Relaxed surfaces of GdLa17Cu6O36 (C2/m)

Miller indices refer to the conventional cell with roughly a = 13.7 Å, b = 11.2 Å, c = 11.9 Å, beta = 103.7°. A slab's termination, or an adsorbate's site, needn't be the most stable one. Unless it was free, the lattice is the bulk crystal's, which may come from another functional.

A (100) slab (12 Cu, 2 Gd, 34 La and 72 O atoms, net moment 14 μB), relaxed in r2SCAN+U with the first 54 atoms held:
120
Lattice="11.2038 0 0 0 11.9022 0 0 0 28.9598" pbc="T T F"
O 1.332 2.39 12.194
O 4.272 2.386 12.215
O 6.932 2.386 12.215
O 9.872 2.39 12.194
O 1.333 6.371 12.182
O 4.272 6.374 12.207
O 6.932 6.374 12.207
O 9.871 6.371 12.182
O 1.337 10.347 12.176
O 9.867 10.347 12.176
O 4.3 10.332 12.252
O 6.904 10.332 12.252
La 2.828 0.363 12.631
La 8.375 0.363 12.631
La 2.804 4.341 12.612
La 8.4 4.341 12.612
La 2.821 8.332 12.607
La 8.383 8.332 12.607
O 4.205 0.309 14.489
O 6.999 0.309 14.489
O 1.435 0.376 14.489
O 9.769 0.376 14.489
La 5.602 2.346 14.488
La 0 2.357 14.487
O 1.426 4.347 14.48
O 4.179 4.347 14.48
O 7.025 4.347 14.48
O 9.778 4.347 14.48
La 0 6.336 14.473
La 5.602 6.348 14.472
O 1.435 8.318 14.47
O 9.769 8.318 14.47
O 4.205 8.384 14.47
O 6.999 8.384 14.47
La 0 10.298 14.48
Gd 5.602 10.298 14.48
La 2.804 4.352 16.348
La 8.4 4.352 16.348
La 2.828 8.331 16.329
La 8.375 8.331 16.329
La 2.821 0.361 16.352
La 8.383 0.361 16.352
O 4.272 6.307 16.745
O 6.932 6.307 16.745
O 4.3 10.263 16.708
O 6.904 10.263 16.708
O 1.333 2.323 16.778
O 4.272 2.319 16.752
O 6.932 2.319 16.752
O 9.871 2.323 16.778
O 1.332 6.304 16.765
O 9.872 6.304 16.765
O 1.337 10.249 16.784
O 9.867 10.249 16.784
O 1.433 1.948 8.003
O 9.771 1.948 8.003
O 1.467 5.993 7.976
O 9.737 5.993 7.976
O 1.432 10.042 7.997
O 9.771 10.042 7.997
La 0 4.005 8.098
La 0 8.031 8.094
Gd 0 0.083 8.247
La 2.835 2.006 9.682
La 8.368 2.006 9.682
La 2.832 5.992 9.685
La 8.372 5.992 9.685
La 2.825 9.973 9.667
La 8.379 9.973 9.667
O 4.21 7.915 10.144
O 6.994 7.915 10.144
O 1.313 0.03 10.17
O 9.891 0.03 10.17
O 4.211 3.936 10.157
O 6.993 3.936 10.157
O 1.329 3.963 10.157
O 9.874 3.963 10.157
O 1.329 7.959 10.154
O 9.875 7.959 10.154
O 4.207 11.866 10.172
O 6.997 11.866 10.172
Cu 5.602 7.165 11.147
Cu 0 3.169 11.188
Cu 5.602 3.183 11.158
Cu 0 7.159 11.182
Cu 0 11.134 11.198
Cu 5.602 11.118 11.177
Cu 5.602 5.52 17.748
Cu 5.602 9.494 17.741
Cu 0 1.529 17.826
Cu 5.602 1.537 17.76
Cu 0 5.506 17.813
Cu 0 9.458 17.833
O 4.269 0.741 18.781
O 6.934 0.741 18.781
O 1.385 0.779 18.838
O 9.819 0.779 18.838
O 4.271 4.722 18.767
O 6.933 4.722 18.767
O 1.387 4.752 18.819
O 9.816 4.752 18.819
O 4.265 8.711 18.77
O 6.939 8.711 18.77
O 1.38 8.716 18.852
O 9.824 8.716 18.852
La 2.75 2.704 19.274
La 8.453 2.704 19.274
La 2.748 6.68 19.268
La 8.456 6.68 19.268
La 2.737 10.641 19.305
La 8.467 10.641 19.305
La 5.602 4.67 20.84
La 5.602 8.636 20.839
La 5.602 0.698 20.854
O 4.132 2.707 20.973
O 7.072 2.707 20.973
O 4.132 6.677 20.967
O 7.072 6.677 20.967
O 4.128 10.642 20.994
O 7.076 10.642 20.994

A (001) slab (6 Cu, 1 Gd, 17 La and 36 O atoms, net moment 7 μB), relaxed in r2SCAN+U:
60
Lattice="8.8421 0 0 -1.7439 8.6684 0 0 0 27.2103" pbc="T T F"
O 2.001 3.962 8.016
O 5.492 8.283 8.03
La 2.57 1.955 8.413
La 6.106 6.291 8.412
O 4.838 1.749 9.345
O 6.503 3.755 9.316
O -0.467 6.104 9.335
O 1.195 8.118 9.323
La 7.268 1.187 9.723
La 1.981 5.535 9.703
Cu 4.765 3.516 9.836
Cu -0.54 7.87 9.83
O 0.998 1.059 10
O 4.579 5.369 10.021
O 6.586 7.486 10.446
O 3.052 3.125 10.457
La 3.926 0.491 11.307
La 7.447 4.796 11.291
O 0.864 4.714 11.641
O 6.175 0.412 11.723
O 2.641 6.933 11.693
O 7.893 2.588 11.756
La 1.321 2.46 12.097
La 4.909 6.823 12.106
O 5.8 4.234 13.072
O -1.128 6.488 13.146
O 0.477 8.626 13.075
O 4.253 2.138 13.162
Gd 6.683 1.768 13.605
Cu 4.056 3.922 13.604
La 1.39 6.103 13.605
Cu -1.277 8.283 13.606
O 0.27 1.399 14.048
O 2.302 3.58 14.135
O 3.907 5.717 14.064
O 5.822 7.971 14.138
La 3.202 1.077 15.114
La 6.712 5.382 15.104
O 5.472 0.949 15.454
O 7.191 3.125 15.487
O 0.138 5.272 15.517
O 1.915 7.491 15.569
La 0.597 3.045 15.904
La 4.175 7.409 15.919
O 1.471 0.412 16.754
O 5.036 4.719 16.765
O 3.526 2.477 17.21
O 7.042 6.836 17.19
Cu 8.6 0.021 17.375
Cu 3.32 4.335 17.38
La 6.097 2.35 17.487
La 0.798 6.67 17.508
O -0.314 1.788 17.866
O 1.584 4.087 17.888
O 3.246 6.101 17.876
O 5.119 8.45 17.895
La 1.953 1.582 18.798
La 5.515 5.914 18.799
O 6.13 3.922 19.18
O 0.778 8.243 19.194

A (100) slab (12 Cu, 2 Gd, 34 La and 72 O atoms, net moment 14 μB), relaxed in r2SCAN+U with the first 44 atoms held:
120
Lattice="11.2038 0 0 0 11.9022 0 0 0 27.1014" pbc="T T F"
La 2.773 10.661 10.772
La 8.43 10.661 10.772
La 0 0.742 12.629
La 5.602 0.753 12.628
O 1.423 2.743 12.621
O 4.176 2.743 12.621
O 7.028 2.743 12.621
O 9.781 2.743 12.621
La 0 4.743 12.613
La 5.602 4.732 12.614
O 4.167 6.713 12.612
O 7.037 6.713 12.612
O 1.397 6.78 12.612
O 9.807 6.78 12.612
Gd 0 8.694 12.621
La 5.602 8.694 12.621
O 1.397 10.607 12.631
O 9.807 10.607 12.631
O 4.167 10.674 12.631
O 7.037 10.674 12.631
La 2.798 2.748 14.489
La 8.405 2.748 14.489
La 2.773 6.726 14.47
La 8.43 6.726 14.47
La 2.781 10.659 14.494
La 8.423 10.659 14.494
O 1.302 8.659 14.849
O 9.902 8.659 14.849
O 1.33 0.715 14.894
O 4.269 0.718 14.919
O 6.935 0.718 14.919
O 9.874 0.715 14.894
O 1.33 4.703 14.886
O 4.27 4.699 14.907
O 6.934 4.699 14.907
O 9.874 4.703 14.886
O 4.265 8.644 14.925
O 6.939 8.644 14.925
Cu 0 3.933 15.934
Cu 5.602 3.932 15.949
Cu 0 7.901 15.921
Cu 0 11.851 15.944
Cu 5.602 7.882 15.972
Cu 5.602 11.85 15.959
La 2.873 8.465 8.032
La 8.33 8.465 8.032
La 2.781 0.53 8.061
La 8.423 0.53 8.061
O 1.485 2.472 8.127
O 9.719 2.472 8.127
La 2.764 4.508 8.058
La 8.44 4.508 8.058
O 4.117 10.409 8.068
O 7.087 10.409 8.068
O 1.496 6.414 8.151
O 4.24 6.391 8.21
O 6.963 6.391 8.21
O 9.707 6.414 8.151
O 4.226 2.372 8.257
O 6.978 2.372 8.257
O 1.384 10.287 8.299
O 9.82 10.287 8.299
Cu 5.602 9.654 9.126
Cu 5.602 1.602 9.231
Cu 0 1.7 9.166
Cu 0 5.647 9.179
Cu 5.602 5.622 9.202
Cu 0 9.528 9.274
O 4.259 4.797 10.225
O 6.945 4.797 10.225
O 4.171 8.761 10.213
O 7.033 8.761 10.213
O 1.426 0.812 10.262
O 4.263 0.78 10.253
O 6.941 0.78 10.253
O 9.778 0.812 10.262
O 1.421 4.769 10.28
O 9.783 4.769 10.28
O 1.31 8.722 10.326
O 9.894 8.722 10.326
La 2.789 2.744 10.766
La 8.415 2.744 10.766
La 2.773 6.734 10.763
La 8.431 6.734 10.763
O 4.272 3.147 16.999
O 6.931 3.147 16.999
O 1.328 3.175 16.986
O 9.876 3.175 16.986
O 1.341 7.128 16.951
O 4.295 7.115 17.033
O 6.909 7.115 17.033
O 9.862 7.128 16.951
O 1.328 11.058 16.982
O 4.272 11.096 17.022
O 6.932 11.096 17.022
O 9.876 11.058 16.982
La 2.746 1.135 17.509
La 8.458 1.135 17.509
La 2.822 5.116 17.499
La 8.382 5.116 17.499
La 2.834 9.063 17.525
La 8.369 9.063 17.525
Gd 5.602 7.071 18.968
La 5.602 3 19.1
La 0 3.271 19.125
La 0 7.076 19.078
La 0 10.884 19.115
La 5.602 11.163 19.127
O 4.182 1.14 19.229
O 7.022 1.14 19.229
O 1.417 5.138 19.21
O 9.787 5.138 19.21
O 1.419 9.036 19.22
O 9.785 9.036 19.22
O 1.178 1.134 19.255
O 10.025 1.134 19.255
O 4.415 5.163 19.263
O 6.789 5.163 19.263
O 4.424 9.009 19.279
O 6.78 9.009 19.279

A (11-1) slab (12 Cu, 2 Gd, 34 La and 72 O atoms, net moment 14 μB), relaxed in r2SCAN+U with the first 49 atoms held:
120
Lattice="8.8421 0 0 0.4156 13.4716 0 0 0 30.2157" pbc="T T F"
O 0.763 3.83 12.106
Gd 7.098 4.44 12.173
O 4.591 5.049 12.241
La 3.593 2.804 12.317
O 5.873 2.429 12.438
Cu 0.182 0.327 12.79
O 1.949 0.898 12.769
O 7.669 13.232 12.815
O 3.789 11.741 13.121
O 5.093 9.037 13.348
La 6.065 11.317 13.276
La 2.519 9.67 13.421
O 8.787 10.299 13.493
La 7.808 8.001 13.558
O 1.248 7.599 13.708
O 2.7 4.977 14.035
Cu 4.472 5.544 14.018
O 6.241 6.081 13.971
O 7.643 3.537 14.295
La 1.07 3.083 14.485
O 0.096 0.815 14.582
La 6.387 1.438 14.641
O 3.828 2.056 14.712
La 3.257 13.256 14.797
O 5.533 12.832 14.951
O 6.939 10.21 15.313
Cu 8.71 10.78 15.286
O 1.634 11.356 15.265
O 3.066 8.736 15.615
O 4.394 6.036 15.812
La 5.345 8.318 15.789
La 1.805 6.66 15.896
La 7.108 5.002 16.003
O 8.058 7.283 15.98
O 0.544 4.583 16.177
O 1.976 1.964 16.527
Cu 3.743 2.54 16.506
O 5.513 3.109 16.479
O 6.92 0.488 16.841
La 0.353 0.063 16.995
O 8.624 11.264 17.08
La 6.065 11.882 17.151
O 3.514 12.505 17.21
La 2.54 10.237 17.307
O 4.809 9.783 17.497
O 6.212 7.238 17.821
Cu 7.98 7.776 17.774
O 0.91 8.343 17.757
O 2.362 5.721 18.084
O 8.52 5.869 7.929
O 3.02 6.974 7.891
Cu 1.382 6.362 8.064
O 4.833 3.92 8.218
O 6.872 1.482 8.384
La 7.233 3.805 8.362
O 2.185 0.095 8.617
La 8.829 0.341 8.557
La 3.276 2.226 8.569
O 0.852 2.661 8.632
O 7.574 12.056 9.095
O 4.211 10.966 9.178
Cu 5.873 11.512 9.293
La 2.733 9.01 9.488
O 0.362 9.225 9.464
La 4.291 5.671 9.625
O 1.565 6.653 9.805
La 7.738 7.375 9.767
O 5.261 7.922 9.84
O 6.533 5.263 10.02
O 2.631 3.808 10.283
Cu 0.835 3.282 10.381
O 4.091 1.305 10.526
O 7.908 2.903 10.522
La 6.425 0.903 10.775
La 8.622 10.851 10.944
La 3.211 12.646 10.857
O 5.758 12.11 10.974
O 0.661 13.318 10.959
O 2.042 10.599 11.17
O 6.933 9.105 11.527
O 3.38 8.015 11.591
Cu 5.168 8.496 11.578
O 8.302 6.458 11.895
La 1.805 6.079 12.055
La 4.652 5.339 18.205
O 3.67 3.023 18.346
La 1.084 3.687 18.388
O 7.37 4.258 18.48
La 6.352 1.97 18.558
O 8.699 1.546 18.759
O 5.228 13.448 18.866
Cu 3.46 13.036 18.962
O 1.682 12.462 19.053
O 6.556 10.929 19.421
O 2.923 9.475 19.548
O 7.838 8.306 19.554
La 8.815 10.633 19.582
Gd 5.328 8.984 19.677
La 1.864 7.285 19.754
O 4.18 6.907 19.904
O 0.218 5.415 20.19
O 5.506 4.376 20.31
Cu 7.309 4.841 20.25
O 2.982 0.196 20.714
La 0.552 0.569 20.722
O 1.498 2.828 20.77
O 6.015 1.348 20.903
La 3.943 2.472 20.851
La 5.92 12.535 20.989
O 8.309 12.35 21.063
Cu 2.713 9.994 21.292
O 0.983 9.361 21.411
O 4.398 10.575 21.353
La 8.084 7.645 21.754
O 5.985 8.051 21.81
O 7.298 5.401 22.029
La 4.685 6.008 21.953
O 2.14 6.467 22.016
La 1.194 4.512 22.255
O 3.449 4.006 22.485

A (11-2) slab (12 Cu, 2 Gd, 34 La and 72 O atoms, net moment 16 μB), relaxed in r2SCAN+U with the first 50 atoms held:
120
Lattice="8.8421 0 0 -1.3283 19.3972 0 0 0 27.2935" pbc="T T F"
O 7.643 6.938 11.638
O 7.253 2.883 11.721
O 8.058 11.044 11.757
La 2.54 14.281 11.847
La 1.805 10.436 11.918
La 1.07 6.592 11.988
O 4.394 9.828 12.079
O 5.199 17.989 12.115
O 4.809 13.935 12.198
Cu 3.428 17.476 12.355
O 3.373 1.623 12.576
O 3.828 5.73 12.592
O 1.661 16.957 12.594
La 7.108 8.946 12.653
La 6.387 5.133 12.763
La 5.65 1.291 12.882
O 0.096 4.534 12.948
O 0.544 8.627 12.975
O 0.91 12.705 12.991
Cu 7.98 12.187 13.223
O 8.371 0.435 13.473
La 2.841 3.666 13.542
O 6.212 11.709 13.473
O 6.58 15.67 13.487
La 0.775 19.223 13.648
La 0.017 15.371 13.743
O 5.117 3.333 13.847
O 5.513 7.382 13.819
O 3.349 18.611 13.823
Cu 3.743 6.866 14.062
O 1.976 6.342 14.303
O 2.362 10.409 14.299
O 2.847 14.504 14.332
La 6.064 17.735 14.415
Gd 5.354 13.915 14.503
La 4.644 10.095 14.592
O 1.218 2.09 14.704
O 7.861 13.326 14.675
O -0.496 17.421 14.707
Cu 8.294 1.567 14.944
O 6.524 1.051 15.187
O 6.92 5.1 15.16
O 7.359 9.219 15.183
La 1.85 12.459 15.264
La 1.092 8.607 15.359
La 0.353 4.767 15.465
O 3.666 7.998 15.533
O 4.129 12.16 15.52
O 4.497 16.121 15.533
Cu 2.729 15.643 15.783
O 2.167 5.918 7.794
Cu 0.517 5.418 8.177
O 7.633 5.024 8.273
O -0.544 8.583 8.367
O -0.359 13.002 8.495
La 1.726 8.311 8.569
O 4.094 3.386 9.082
O 4.653 7.518 9.193
La 7.978 10.707 9.28
La 6.402 3.149 9.449
Gd 6.98 6.991 9.443
O 1.223 10.269 9.584
O 0.679 6.389 9.667
O 1.34 14.767 9.704
La 3.557 5.43 9.852
Cu -0.311 14.066 9.935
O 6.797 13.43 10.02
O 0.242 2.172 10.075
O 7.349 17.459 10.064
La 2.941 1.762 10.3
La 0.788 16.982 10.311
O 5.807 5.143 10.43
O 6.217 9.244 10.354
O 5.372 1.258 10.477
Cu 4.471 8.661 10.618
O 2.699 8.099 10.79
O 3.517 16.358 10.927
La 8.229 0.088 10.954
O 3.089 12.2 11.09
La 5.99 15.751 11.134
O 1.984 3.864 11.234
La 5.302 11.943 11.216
O 0.369 19.201 11.199
O -0.414 15.175 11.392
Cu 0.181 3.35 11.493
O 3.202 3.96 16.003
La 6.28 7.117 16.045
O 0.945 15.135 16.059
La 5.706 3.29 16.169
O 1.125 19.314 16.198
O 8.232 2.737 16.364
La 3.632 18.966 16.373
O 0.267 10.771 16.455
O -0.226 6.753 16.654
Cu 7.321 10.32 16.671
O 5.914 13.939 16.802
O 5.74 18.06 16.887
La 2.124 2.029 16.971
O 5.573 9.699 16.974
La 0.203 17.242 16.979
O 2.622 16.877 17.176
O 4.356 1.672 17.268
O 4.964 5.583 17.261
La -0.69 13.701 17.362
Cu 3.211 5.115 17.461
O 2.237 12.526 17.566
O 1.444 4.571 17.724
La 5.242 15.947 17.826
La 4.698 12.176 17.883
O 1.484 8.545 17.955
O 7.617 15.823 18.038
La 3.804 8.464 18.092
O 7.255 11.457 18.096
La 0.757 6.553 18.669
La 1.016 10.948 18.733
O 2.985 6.332 18.836
O 3.344 10.374 19.019
Cu 2.25 13.755 19.035
O 4.026 14.197 18.97
O 0.538 13.164 19.373
